Relaxed point defects in BiInSe3 (R3m)

Each is one defect in a periodic cell, named by the atoms that it adds and removes. Nearby atoms may have rearranged, and its site needn't be the most stable one. Unless it was free, the lattice is the bulk crystal's, which may come from another functional.

One Se vacancy (Bi10In10Se29, charge +2), relaxed in r2SCAN+rVV10:
49
Lattice="-10.1158 3.5042 0 -4.0463 -4.6723 -9.5811 -6.0695 -5.8403 9.5811" pbc="T T T"
Bi -14.153 -1.164 -9.512
Se -8.087 -2.366 -7.953
Se -12.106 -2.336 -7.949
Se -8.109 -6.987 -5.075
Se -10.17 -3.394 -5.051
Se -6.07 -3.515 -5.026
Se -14.182 -3.408 -5.022
In -8.17 -4.664 -3.786
In -6.051 -1.131 -3.802
In -16.212 -4.66 -3.742
In -12.164 -4.64 -3.734
In -14.426 -1.286 -3.467
In -9.854 -1.299 -3.453
Se -3.915 -2.408 -2.124
Se -10.163 1.089 -2.067
Se -18.195 -5.877 -1.98
Se -10.089 -5.85 -1.969
Se -12.129 -2.302 -2.03
Se -14.115 -5.856 -1.946
Se -6.114 -5.928 -1.877
Se -7.975 -2.419 -1.91
Bi -16.189 -7.016 -0.007
Bi -8.146 -7.06 0.08
Bi -12.141 -6.962 0.105
Bi -14.166 -3.534 0.087
Bi -10.093 -3.511 0.07
Bi -12.117 -0.005 0.058
Bi -8.05 0.001 0.068
Bi -4.04 0.02 0.065
Bi -6.039 -3.555 0.174
Se -16.187 -4.725 1.635
Se -10.075 -1.17 1.631
Se -2.008 -1.184 1.626
Se -10.099 -8.252 1.699
Se -12.108 -4.667 1.687
Se -8.084 -4.698 1.661
Se -14.122 -1.207 1.688
Se -6.056 -1.165 1.661
Se -14.222 -5.836 4.531
Se -10.071 -5.829 4.515
Se -12.159 -2.294 4.507
Se -8.117 -2.292 4.528
Se -6.137 -5.861 4.557
In -14.165 -3.484 5.824
In -10.152 -3.453 5.82
In -6.082 -3.457 5.818
In -8.113 -6.721 6.098
Se -12.103 -4.717 7.575
Se -8.064 -4.591 7.689

One Se vacancy (Bi10In10Se29, charge -2), loosely relaxed in r2SCAN+rVV10:
49
Lattice="-10.1158 3.5042 0 -4.0463 -4.6723 -9.5811 -6.0695 -5.8403 9.5811" pbc="T T T"
Bi -14.186 -1.198 -9.514
Se -8.061 -2.354 -7.959
Se -12.138 -2.371 -7.949
Se -14.181 -3.493 -5.048
Se -10.081 -3.504 -5.047
Se -6.089 -3.46 -5.036
Se -12.104 0.005 -5.01
In -14.173 -1.15 -3.773
In -8.077 -4.687 -3.698
In -16.229 -4.628 -3.71
In -12.122 -4.645 -3.743
In -10.048 -1.176 -3.686
In -6.101 -1.119 -3.725
Se -14.161 -5.947 -1.953
Se -6.071 -5.891 -2.004
Se -12.116 -2.422 -1.973
Se -4.008 -2.393 -1.994
Se -8.086 -2.319 -1.96
Se -10.146 1.18 -1.96
Se -18.215 -5.857 -1.9
Se -10.097 -5.89 -1.946
Bi -12.111 -7.017 0.012
Bi -8.178 0.018 0.003
Bi -16.16 -6.97 0.057
Bi -8.036 -6.996 0.079
Bi -10.03 -3.503 0.068
Bi -14.009 -3.335 0.077
Bi -4.033 -0.014 0.07
Bi -5.818 -3.511 0.176
Bi -12.601 -0.244 0.196
Se -10.093 -8.18 1.636
Se -16.135 -4.657 1.63
Se -12.08 -4.699 1.591
Se -10.22 -1.206 1.598
Se -2.056 -1.221 1.624
Se -6.103 -1.147 1.586
Se -7.961 -4.671 1.659
Se -14.16 -5.777 4.528
Se -6.061 -5.797 4.545
Se -12.26 -2.282 4.548
Se -8.107 -2.299 4.53
Se -4.108 -2.339 4.525
Se -10.127 -5.775 4.603
In -8.074 -6.985 5.871
In -14.22 -3.499 5.949
In -6.112 -3.482 5.881
In -10.172 -3.393 5.866
Se -8.053 -4.705 7.648
Se -12.178 -4.703 7.662

One Se vacancy (Bi10In10Se29, charge +1, atomic moments summing to 0.6 μB), relaxed in r2SCAN+rVV10:
49
Lattice="-10.1158 3.5042 0 -4.0463 -4.6723 -9.5811 -6.0695 -5.8403 9.5811" pbc="T T T"
Bi -14.169 -1.186 -9.526
Se -8.108 -2.377 -7.953
Se -12.121 -2.333 -7.954
Se -8.11 -6.997 -5.057
Se -10.163 -3.44 -5.065
Se -6.074 -3.514 -5.032
Se -14.197 -3.434 -5.04
In -8.164 -4.672 -3.771
In -6.043 -1.138 -3.798
In -16.211 -4.657 -3.717
In -12.173 -4.63 -3.736
In -14.412 -1.286 -3.483
In -9.869 -1.293 -3.49
Se -3.914 -2.409 -2.074
Se -18.207 -5.881 -1.974
Se -10.106 -5.85 -1.963
Se -12.136 -2.301 -2.001
Se -10.144 1.097 -2.022
Se -6.123 -5.932 -1.88
Se -14.131 -5.844 -1.942
Se -7.955 -2.413 -1.918
Bi -16.191 -7.012 0.001
Bi -10.095 -3.512 0.045
Bi -8.075 0.015 0.035
Bi -4.052 -0.01 0.049
Bi -12.15 -6.979 0.122
Bi -8.137 -7.042 0.084
Bi -14.14 -3.527 0.095
Bi -6.003 -3.534 0.143
Bi -12.108 -0.01 0.079
Se -16.205 -4.72 1.635
Se -8.069 -4.682 1.633
Se -10.051 -1.185 1.633
Se -6.058 -1.166 1.645
Se -2.021 -1.18 1.648
Se -10.123 -8.251 1.681
Se -12.086 -4.642 1.686
Se -14.096 -1.209 1.708
Se -14.189 -5.831 4.509
Se -10.083 -5.817 4.524
Se -6.114 -5.839 4.544
Se -12.165 -2.289 4.53
Se -8.121 -2.286 4.525
In -14.177 -3.496 5.828
In -6.093 -3.457 5.823
In -10.148 -3.448 5.828
In -8.102 -6.744 6.079
Se -12.103 -4.71 7.579
Se -8.068 -4.572 7.679

One In vacancy (Bi10In9Se30, charge -3), relaxed in r2SCAN+rVV10:
49
Lattice="-10.1158 3.5042 0 -4.0463 -4.6723 -9.5811 -6.0695 -5.8403 9.5811" pbc="T T T"
Bi -14.139 -1.165 -9.474
Se -12.109 -2.373 -7.898
Se -8.071 -2.326 -7.889
Se -8.134 -6.984 -5.016
Se -10.142 -3.484 -5.01
Se -6.056 -3.487 -4.98
Se -14.215 -3.434 -5.025
Se -12.22 0.041 -5.002
In -16.144 -4.598 -3.789
In -12.261 -4.573 -3.814
In -8.035 -4.603 -3.78
In -6.08 -1.215 -3.778
In -10.243 -1.084 -3.82
Se -18.187 -5.883 -1.926
Se -14.142 -5.899 -1.923
Se -10.077 -5.89 -1.929
Se -6.114 -5.927 -1.882
Se -12.039 -2.405 -1.903
Se -8.069 -2.351 -1.924
Se -3.998 -2.265 -1.863
Se -10.063 1.144 -1.906
Bi -8.04 -6.977 0.002
Bi -14.16 -3.51 -0.022
Bi -10.134 -3.493 -0.028
Bi -6.066 -3.534 -0.043
Bi -4.029 -0.077 0.02
Bi -12.152 -0.02 -0.029
Bi -16.131 -7.033 0.106
Bi -12.115 -7.039 0.104
Bi -8.094 -0.026 0.067
Se -16.127 -4.679 1.631
Se -12.114 -4.676 1.618
Se -8.008 -4.707 1.616
Se -14.129 -1.208 1.582
Se -10.107 -1.215 1.623
Se -6.057 -1.242 1.626
Se -2.005 -1.239 1.644
Se -10.123 -8.215 1.69
Se -14.178 -5.778 4.603
Se -10.133 -5.771 4.571
Se -6.074 -5.776 4.605
Se -12.176 -2.326 4.592
Se -8.104 -2.328 4.614
In -8.12 -7.044 5.807
In -14.191 -3.468 5.919
In -10.14 -3.474 5.919
In -6.064 -3.463 5.941
Se -12.101 -4.72 7.659
Se -8.065 -4.73 7.67

One interstitial Se atom (Bi10In10Se31, charge -2), loosely relaxed in r2SCAN+rVV10:
51
Lattice="-10.1158 3.5042 0 -4.0463 -4.6723 -9.5811 -6.0695 -5.8403 9.5811" pbc="T T T"
Bi -14.146 -1.153 -9.44
Se -12.168 -2.219 -7.817
Se -6.115 -3.495 -6.286
Se -14.169 -3.591 -5.006
Se -10.226 -3.395 -5.034
Se -12.073 0.093 -4.943
In -6.094 -1.316 -4.679
In -7.946 -4.537 -4.619
In -4.255 -4.545 -4.589
In -12.098 -4.677 -3.528
In -16.177 -4.648 -3.547
In -10.184 -1.214 -3.439
Se -6.102 -3.431 -3.053
Se -14.127 -5.894 -1.857
Se -18.295 -5.814 -1.913
Se -10.121 -5.847 -1.878
Se -12.153 -2.467 -1.856
Se -10.032 1.167 -1.843
Se -5.884 -6.133 -1.713
Se -3.705 -2.221 -1.676
Se -8.384 -2.196 -1.587
Bi -7.987 -6.962 0.033
Bi -16.267 -7.006 0.065
Bi -12.089 -6.947 0.127
Bi -6.032 -3.519 0.063
Bi -12.08 -0.091 0.104
Bi -4.026 0.003 0.081
Bi -14.148 -3.6 0.23
Bi -10.152 -3.51 0.192
Bi -8.119 -0.036 0.225
Se -9.987 -8.128 1.622
Se -14.309 -8.032 1.604
Se -16.233 -4.671 1.735
Se -7.977 -4.675 1.671
Se -1.972 -1.342 1.652
Se -14.138 -1.187 1.686
Se -6.002 -1.227 1.704
Se -10.05 -1.257 1.848
Se -12.133 -4.815 1.897
Se -4.019 -2.416 4.549
Se -14.36 -5.817 4.593
Se -9.982 -5.795 4.563
Se -6.076 -5.806 4.697
Se -12.152 -2.31 4.677
Se -8.143 -2.324 4.672
In -14.142 -3.512 6.001
In -10.17 -3.52 6.042
In -6.093 -3.424 5.992
In -8.073 -6.967 6.073
Se -12.128 -4.687 7.735
Se -8.092 -4.641 7.736

One interstitial Se atom (Bi10In10Se31, charge -1, atomic moments summing to 0.7 μB), loosely relaxed in r2SCAN+rVV10:
51
Lattice="-10.1158 3.5042 0 -4.0463 -4.6723 -9.5811 -6.0695 -5.8403 9.5811" pbc="T T T"
Bi -14.132 -1.166 -9.476
Se -8.192 -2.258 -7.981
Se -12.163 -2.251 -7.832
Se -6.065 -3.499 -6.181
Se -14.174 -3.605 -4.989
Se -10.244 -3.383 -5.032
Se -12.038 0.102 -4.951
In -8.018 -4.59 -4.581
In -6.078 -1.215 -4.639
In -14.269 -1.082 -4.523
In -12.098 -4.678 -3.516
In -16.183 -4.65 -3.529
In -10.156 -1.208 -3.428
Se -6.102 -3.433 -3.145
Se -14.144 -5.873 -1.854
Se -10.094 -5.853 -1.896
Se -18.251 -5.819 -1.897
Se -12.15 -2.428 -1.857
Se -10.044 1.148 -1.83
Se -5.968 -6.092 -1.688
Se -3.75 -2.248 -1.679
Se -8.331 -2.219 -1.595
Bi -4.06 -0.012 0.041
Bi -16.259 -7.016 0.07
Bi -7.995 -6.976 0.057
Bi -12.107 -6.94 0.098
Bi -6.036 -3.526 0.109
Bi -12.101 -0.078 0.111
Bi -14.161 -3.574 0.216
Bi -10.132 -3.506 0.17
Bi -8.113 -0.046 0.204
Se -10.068 -8.159 1.612
Se -1.983 -1.261 1.617
Se -16.215 -4.689 1.74
Se -7.986 -4.682 1.69
Se -14.149 -1.187 1.708
Se -6.017 -1.226 1.709
Se -10.058 -1.247 1.82
Se -12.135 -4.789 1.851
Se -9.961 -5.771 4.55
Se -4.018 -2.441 4.542
Se -14.359 -5.801 4.58
Se -6.076 -5.813 4.715
Se -12.154 -2.304 4.673
Se -8.126 -2.309 4.68
In -14.137 -3.498 5.998
In -10.165 -3.496 6.028
In -6.097 -3.44 5.996
In -8.083 -6.973 6.085
Se -12.13 -4.696 7.686
Se -8.101 -4.658 7.729

One interstitial Bi atom (Bi11In10Se30, charge +5), loosely relaxed in r2SCAN+rVV10:
51
Lattice="-10.1158 3.5042 0 -4.0463 -4.6723 -9.5811 -6.0695 -5.8403 9.5811" pbc="T T T"
Se -12.165 -2.46 -8.125
Bi -5.457 -2.868 -7.027
Se -10.268 -3.565 -5.207
Se -14.225 -3.386 -4.922
Se -12.163 0.037 -4.829
Se -6.145 -3.511 -4.597
In -12.231 -4.857 -3.953
In -16.387 -4.619 -3.961
In -8.426 -4.815 -3.736
In -9.937 -1.451 -3.735
In -6.137 -0.999 -3.518
In -14.127 -1.218 -3.407
Se -10.223 -5.909 -2.051
Se -18.222 -5.844 -2.134
Se -14.07 -5.898 -1.981
Se -8.114 -2.534 -2.004
Se -6.261 -6.041 -1.932
Se -4.042 -2.346 -1.904
Se -11.958 -2.018 -1.922
Se -10.148 1.39 -1.878
Bi -12.34 -6.903 -0.181
Bi -16.335 -6.952 -0.131
Bi -8.025 -6.948 0.018
Bi -14.077 -3.472 -0.021
Bi -8.092 -0.083 -0.019
Bi -4.111 0.058 0.001
Bi -10.077 -3.547 0.091
Bi -6.004 -3.504 0.1
Bi -12.073 0.007 0.073
Se -14.347 -8.08 1.502
Se -16.043 -4.611 1.475
Se -12.182 -4.747 1.584
Se -8.081 -4.729 1.636
Se -14.105 -1.214 1.616
Se -10.077 -1.209 1.625
Se -6.06 -1.182 1.594
Se -1.907 -0.826 1.722
Se -8.825 -8.778 2.562
Se -8.227 -2.449 4.342
Se -4.198 -2.299 4.35
Se -6.188 -5.861 4.397
Se -12.197 -2.317 4.446
Se -10.297 -5.917 4.461
Se -14.248 -5.844 4.599
In -10.218 -3.542 5.732
In -6.186 -3.53 5.685
In -14.269 -3.409 5.723
In -8.198 -6.808 5.84
Se -8.131 -4.681 7.519
Se -12.102 -4.639 7.613
Bi -16.113 -2.358 9.373

One interstitial Bi atom (Bi11In10Se30, charge +3), relaxed in r2SCAN+rVV10:
51
Lattice="-10.1158 3.5042 0 -4.0463 -4.6723 -9.5811 -6.0695 -5.8403 9.5811" pbc="T T T"
Se -12.079 -2.339 -7.919
Se -8.092 -2.289 -7.946
Se -14.211 -3.452 -5.098
Se -10.137 -3.454 -5.115
Se -6.084 -3.447 -5.107
Se -12.116 0.035 -4.756
In -12.185 -4.622 -3.871
In -16.229 -4.665 -3.825
In -8.121 -4.648 -3.849
In -14.297 -1.162 -3.742
In -9.968 -1.24 -3.654
In -6.141 -1.236 -3.638
Se -18.182 -5.906 -2.023
Se -6.057 -5.856 -2.03
Se -14.125 -5.82 -1.975
Se -10.138 -5.818 -2.037
Se -12.078 -2.302 -2.016
Se -8.06 -2.404 -1.947
Se -4.118 -2.416 -1.852
Se -10.031 1.099 -1.824
Bi -8.144 -7.005 -0.364
Bi -14.104 -3.404 -0.064
Bi -16.2 -7.069 -0.026
Bi -12.243 -6.895 0.01
Bi -10.233 -3.438 -0.032
Bi -10.064 3.424 0.045
Bi -6.008 -3.5 0.125
Bi -8.045 -0.056 0.168
Bi -12.121 0.01 0.162
Bi -4.024 0.023 0.155
Se -16.111 -4.654 1.42
Se -10.122 -8.164 1.47
Se -8.199 -4.741 1.468
Se -12.168 -4.615 1.619
Se -14.167 -1.221 1.695
Se -10.116 -1.224 1.685
Se -6.009 -1.214 1.733
Se -1.972 -1.157 1.688
Bi -8.069 -7.056 3.137
Se -14.146 -5.841 4.541
Se -12.143 -2.364 4.536
Se -8.137 -2.338 4.485
Se -4.097 -2.341 4.492
Se -10.056 -5.869 4.806
Se -6.095 -5.873 4.796
In -14.047 -3.595 5.925
In -10.107 -3.394 5.92
In -6.133 -3.385 5.859
In -8.076 -7 6.44
Se -12.124 -4.742 7.644
Se -8.063 -4.611 7.731

One interstitial Bi atom (Bi11In10Se30, charge +2, atomic moments summing to 0.7 μB), relaxed in r2SCAN+rVV10:
51
Lattice="-10.1158 3.5042 0 -4.0463 -4.6723 -9.5811 -6.0695 -5.8403 9.5811" pbc="T T T"
Bi -14.115 -1.241 -9.508
Se -8.093 -2.284 -7.953
Se -12.075 -2.326 -7.9
Se -14.21 -3.46 -5.102
Se -10.14 -3.474 -5.122
Se -6.108 -3.468 -5.13
Se -12.134 0.044 -4.778
In -12.184 -4.629 -3.865
In -16.224 -4.675 -3.822
In -8.126 -4.658 -3.84
In -14.304 -1.152 -3.758
In -9.995 -1.246 -3.663
In -6.162 -1.232 -3.665
Se -18.19 -5.914 -2.021
Se -14.122 -5.811 -1.989
Se -10.142 -5.813 -2.039
Se -6.065 -5.85 -2.044
Se -12.069 -2.276 -2.007
Se -8.073 -2.384 -1.942
Se -4.069 -2.413 -1.81
Se -10.051 1.114 -1.792
Bi -8.128 -7.02 -0.357
Bi -16.208 -7.098 -0.063
Bi -14.094 -3.418 -0.065
Bi -12.24 -6.888 0.024
Bi -10.214 -3.43 -0.044
Bi -6.006 -3.499 0.092
Bi -12.12 0.007 0.163
Bi -8.044 -0.035 0.166
Bi -4.018 0.004 0.154
Se -8.175 -4.73 1.446
Se -16.137 -4.639 1.388
Se -10.131 -8.133 1.484
Se -12.172 -4.594 1.621
Se -14.186 -1.22 1.689
Se -10.079 -1.235 1.687
Se -6.013 -1.221 1.719
Se -1.957 -1.159 1.724
Bi -8.031 -7.016 3.141
Se -14.193 -5.836 4.515
Se -12.135 -2.37 4.529
Se -8.13 -2.354 4.486
Se -4.099 -2.353 4.498
Se -10.067 -5.882 4.808
Se -6.09 -5.878 4.823
In -14.033 -3.618 5.933
In -10.107 -3.412 5.914
In -6.131 -3.389 5.873
In -8.086 -7.006 6.44
Se -12.104 -4.745 7.681
Se -8.061 -4.609 7.742

One interstitial In atom (Bi10In11Se30, charge +3), relaxed in r2SCAN+rVV10:
51
Lattice="-10.1158 3.5042 0 -4.0463 -4.6723 -9.5811 -6.0695 -5.8403 9.5811" pbc="T T T"
Bi -14.103 -1.227 -9.38
Se -12.082 -2.381 -7.801
Se -8.118 -2.3 -7.83
Se -8.161 -6.997 -4.956
Se -6.103 -3.459 -5.002
Se -14.205 -3.434 -4.978
Se -10.168 -3.433 -4.966
Se -12.115 0.124 -4.709
In -16.229 -4.633 -3.699
In -12.204 -4.614 -3.709
In -8.144 -4.632 -3.715
In -14.272 -1.127 -3.655
In -6.127 -1.214 -3.593
In -10.003 -1.2 -3.537
Se -18.225 -5.908 -1.929
Se -6.044 -5.862 -1.904
Se -10.147 -5.827 -1.895
Se -12.119 -2.357 -1.855
Se -14.112 -5.84 -1.833
Se -8.047 -2.394 -1.847
Se -4.101 -2.42 -1.749
Se -10.01 1.127 -1.731
Bi -8.139 -7.005 -0.222
Bi -16.221 -7.082 0.103
Bi -10.205 -3.476 0.118
Bi -14.155 -3.425 0.123
Bi -12.226 -6.894 0.162
Bi -6.002 -3.509 0.233
Bi -12.107 -0.002 0.237
Bi -8.038 -0.076 0.254
Bi -4.02 0.016 0.254
Se -8.135 -4.804 1.643
Se -16.24 -4.672 1.626
Se -10.05 -8.133 1.666
Se -12.165 -4.61 1.768
Se -14.132 -1.197 1.809
Se -10.084 -1.216 1.785
Se -6.008 -1.22 1.835
Se -1.981 -1.18 1.792
In -8.087 -7.047 3.24
Se -14.162 -5.829 4.637
Se -12.132 -2.318 4.633
Se -8.149 -2.318 4.614
Se -10.018 -5.88 4.835
Se -6.164 -5.896 4.802
In -14.072 -3.555 5.971
In -10.118 -3.406 6.022
In -6.149 -3.418 5.953
In -8.072 -6.985 6.504
Se -12.071 -4.711 7.713
Se -8.045 -4.622 7.85

One interstitial In atom (Bi10In11Se30, charge +1), relaxed in r2SCAN+rVV10:
51
Lattice="-10.1158 3.5042 0 -4.0463 -4.6723 -9.5811 -6.0695 -5.8403 9.5811" pbc="T T T"
Se -12.091 -2.32 -7.928
Se -8.065 -2.298 -7.937
Se -8.107 -6.994 -5.066
Se -14.197 -3.477 -5.088
Se -10.121 -3.469 -5.113
Se -6.056 -3.454 -5.066
Se -12.145 0.042 -4.889
In -16.203 -4.676 -3.791
In -12.164 -4.625 -3.841
In -8.102 -4.633 -3.814
In -14.219 -1.17 -3.716
In -10.047 -1.201 -3.7
In -6.11 -1.19 -3.662
Se -18.179 -5.886 -1.978
Se -14.136 -5.858 -1.975
Se -6.038 -5.875 -2.001
Se -10.116 -5.827 -2.02
Se -8.056 -2.379 -1.972
Se -12.069 -2.302 -2.002
Se -4.112 -2.361 -1.846
Se -10.082 1.1 -1.847
Bi -8.115 -7.004 -0.275
Bi -16.183 -7.032 -0.016
Bi -12.179 -6.948 0.037
Bi -14.05 -3.465 -0.049
Bi -10.181 -3.45 -0.01
Bi -10.098 3.453 0.028
Bi -6.067 -3.523 0.102
Bi -12.167 0.005 0.131
Bi -8.069 -0.023 0.14
Bi -4.045 0.005 0.145
Se -16.105 -4.636 1.426
Se -10.087 -8.181 1.518
Se -8.18 -4.755 1.547
Se -12.117 -4.649 1.658
Se -14.2 -1.239 1.685
Se -10.155 -1.204 1.663
Se -6.059 -1.23 1.713
Se -1.989 -1.168 1.687
In -8.027 -7.068 3.111
Se -12.167 -2.357 4.543
Se -8.125 -2.333 4.517
Se -14.158 -5.824 4.552
Se -10.083 -5.833 4.733
Se -6.105 -5.841 4.739
In -14.116 -3.559 5.919
In -10.125 -3.431 5.903
In -6.101 -3.412 5.87
In -8.108 -7.001 6.311
Se -12.167 -4.734 7.661
Se -8.098 -4.633 7.73

One interstitial In atom (Bi10In11Se30, charge +2, atomic moments summing to 0.7 μB), relaxed in r2SCAN+rVV10:
51
Lattice="-10.1158 3.5042 0 -4.0463 -4.6723 -9.5811 -6.0695 -5.8403 9.5811" pbc="T T T"
Bi -14.126 -1.224 -9.414
Se -12.087 -2.349 -7.812
Se -8.092 -2.298 -7.831
Se -8.139 -6.992 -4.954
Se -14.197 -3.454 -4.971
Se -6.083 -3.452 -4.971
Se -10.147 -3.448 -4.979
Se -12.13 0.084 -4.735
In -16.218 -4.646 -3.688
In -12.183 -4.62 -3.708
In -8.128 -4.632 -3.705
In -10.025 -1.2 -3.552
In -6.122 -1.198 -3.568
In -14.249 -1.144 -3.625
Se -18.201 -5.897 -1.901
Se -6.044 -5.867 -1.898
Se -10.136 -5.826 -1.902
Se -8.051 -2.385 -1.851
Se -12.097 -2.326 -1.864
Se -14.126 -5.848 -1.847
Se -4.104 -2.395 -1.741
Se -10.048 1.111 -1.729
Bi -8.126 -7.002 -0.194
Bi -16.203 -7.055 0.098
Bi -10.191 -3.469 0.108
Bi -14.111 -3.445 0.09
Bi -12.203 -6.922 0.152
Bi -6.035 -3.518 0.223
Bi -12.132 0.003 0.239
Bi -8.054 -0.05 0.253
Bi -4.028 0.014 0.252
Se -10.066 -8.157 1.642
Se -16.18 -4.654 1.577
Se -8.155 -4.778 1.651
Se -12.147 -4.631 1.763
Se -14.168 -1.216 1.798
Se -10.116 -1.213 1.777
Se -6.03 -1.224 1.824
Se -1.984 -1.172 1.793
In -8.068 -7.055 3.237
Se -12.148 -2.333 4.65
Se -8.139 -2.323 4.625
Se -14.164 -5.825 4.654
Se -6.136 -5.868 4.827
Se -10.051 -5.853 4.851
In -14.094 -3.553 6.002
In -10.123 -3.418 6.023
In -6.128 -3.417 5.966
In -8.086 -6.991 6.469
Se -12.119 -4.719 7.743
Se -8.069 -4.63 7.847

Se in place of one Bi atom (Bi9In10Se31, charge +1), loosely relaxed in r2SCAN+rVV10:
50
Lattice="-10.1158 3.5042 0 -4.0463 -4.6723 -9.5811 -6.0695 -5.8403 9.5811" pbc="T T T"
Se -14.165 -1.176 -9.541
Se -12.35 -2.232 -8.062
Se -8.122 -2.353 -7.954
Se -8.107 -6.964 -5.032
Se -14.179 -3.465 -4.993
Se -10.163 -3.452 -5.049
Se -6.098 -3.474 -5.001
Se -12.143 0.051 -4.994
In -16.214 -4.605 -3.701
In -12.149 -4.637 -3.717
In -8.141 -4.632 -3.732
In -14.171 -1.122 -3.708
In -10.144 -1.149 -3.688
In -6.098 -1.143 -3.699
Se -10.099 -5.872 -1.952
Se -18.263 -5.914 -1.893
Se -14.14 -5.89 -1.898
Se -6.066 -5.897 -1.908
Se -4.026 -2.379 -1.92
Se -12.11 -2.343 -1.92
Se -8.079 -2.344 -1.919
Se -10.078 1.221 -1.869
Bi -16.212 -6.978 0.021
Bi -12.17 -7.048 0.029
Bi -8.07 -7.042 0.012
Bi -12.102 -0.007 0.02
Bi -8.119 -0.017 0.031
Bi -4.041 0.024 0.012
Bi -14.138 -3.502 0.102
Bi -10.106 -3.537 0.079
Bi -6.063 -3.503 0.091
Se -10.103 -8.486 1.518
Se -1.766 -1.06 1.513
Se -16.172 -4.689 1.641
Se -8.085 -4.745 1.646
Se -10.091 -1.204 1.643
Se -6.036 -1.167 1.644
Se -12.105 -4.742 1.663
Se -14.115 -1.157 1.655
Se -6.117 -5.797 4.548
Se -14.202 -5.793 4.606
Se -10.143 -5.821 4.577
Se -12.19 -2.272 4.594
Se -8.139 -2.318 4.594
In -8.116 -6.969 5.889
In -10.179 -3.473 5.865
In -6.09 -3.473 5.86
In -14.225 -3.446 5.861
Se -7.969 -4.764 7.719
Se -12.071 -4.711 7.658

Se in place of one In atom (Bi10In9Se31, charge +1), loosely relaxed in r2SCAN+rVV10:
50
Lattice="-10.1158 3.5042 0 -4.0463 -4.6723 -9.5811 -6.0695 -5.8403 9.5811" pbc="T T T"
Bi -14.162 -1.167 -9.539
Se -12.11 -2.366 -7.959
Se -8.046 -2.359 -7.913
Se -8.117 -6.99 -5.024
Se -5.926 -3.568 -5.018
Se -10.086 -3.48 -5.017
Se -14.166 -3.328 -5.02
Se -12.29 -0.084 -5.023
In -8.097 -4.689 -3.668
In -16.223 -4.633 -3.671
In -12.11 -4.633 -3.666
Se -14.165 -1.158 -3.722
In -10.116 -1.175 -3.665
In -6.063 -1.13 -3.665
Se -14.133 -5.838 -1.962
Se -8.031 -2.388 -1.973
Se -10.118 1.122 -1.986
Se -18.181 -5.885 -1.941
Se -10.089 -5.871 -1.926
Se -6.086 -5.885 -1.936
Se -12.097 -2.386 -1.931
Se -4.026 -2.31 -1.925
Bi -8.075 -0.003 0.044
Bi -16.172 -7.01 0.061
Bi -12.137 -7.006 0.053
Bi -8.091 -7.03 0.056
Bi -14.151 -3.508 0.076
Bi -10.094 -3.516 0.073
Bi -6.052 -3.516 0.064
Bi -12.134 0.001 0.053
Bi -4.043 0.008 0.055
Se -10.115 -8.199 1.633
Se -12.116 -4.683 1.65
Se -14.141 -1.185 1.648
Se -10.092 -1.163 1.646
Se -6.058 -1.18 1.635
Se -2.005 -1.186 1.631
Se -16.183 -4.706 1.664
Se -8.072 -4.698 1.651
Se -12.146 -2.263 4.547
Se -6.122 -5.855 4.554
Se -14.18 -5.845 4.563
Se -10.141 -5.82 4.555
Se -8.128 -2.263 4.551
In -14.168 -3.477 5.843
In -6.111 -3.486 5.845
In -8.142 -6.986 5.91
In -10.139 -3.467 5.856
Se -12.111 -4.677 7.63
Se -8.066 -4.679 7.631

Bi in place of one Se atom (Bi11In10Se29, charge -1), relaxed in r2SCAN+rVV10:
50
Lattice="-10.1158 3.5042 0 -4.0463 -4.6723 -9.5811 -6.0695 -5.8403 9.5811" pbc="T T T"
Bi -14.148 -1.175 -9.547
Se -12.113 -2.363 -7.961
Se -8.08 -2.363 -7.96
Se -10.141 -3.497 -5.068
Se -8.107 -6.963 -5.006
Se -14.206 -3.487 -5.028
Se -6.076 -3.464 -5.02
Se -12.14 0.021 -5.012
In -16.202 -4.639 -3.665
In -12.164 -4.63 -3.723
In -8.113 -4.604 -3.709
In -10.092 -1.166 -3.733
In -14.172 -1.149 -3.702
In -6.094 -1.125 -3.714
Se -14.125 -5.956 -1.986
Se -18.175 -5.85 -1.95
Se -10.098 -5.885 -1.952
Se -6.074 -5.861 -1.964
Se -12.142 -2.371 -1.977
Se -8.157 -2.305 -2.021
Se -10.012 1.198 -1.998
Se -4.037 -2.362 -1.95
Bi -16.177 -7.02 0.022
Bi -12.13 -7.015 0.038
Bi -8.092 -7.012 0.045
Bi -10.114 -3.493 0.011
Bi -8.087 -0.007 0.014
Bi -4.051 -0.016 0.045
Bi -14.155 -3.468 0.1
Bi -6.023 -3.543 0.146
Bi -12.189 -0.02 0.132
Se -10.099 -8.195 1.638
Se -16.188 -4.721 1.622
Se -12.095 -4.706 1.615
Se -8.13 -4.692 1.628
Se -10.07 -1.204 1.622
Se -6.061 -1.161 1.636
Se -1.983 -1.154 1.64
Bi -14.154 -1.203 2.109
Se -14.163 -5.804 4.503
Se -8.101 -2.297 4.539
Se -10.132 -5.803 4.561
Se -6.14 -5.793 4.561
Se -12.173 -2.319 4.594
In -8.143 -7.01 5.909
In -14.227 -3.504 5.869
In -10.104 -3.476 5.881
In -6.102 -3.461 5.877
Se -12.097 -4.722 7.636
Se -8.054 -4.715 7.64
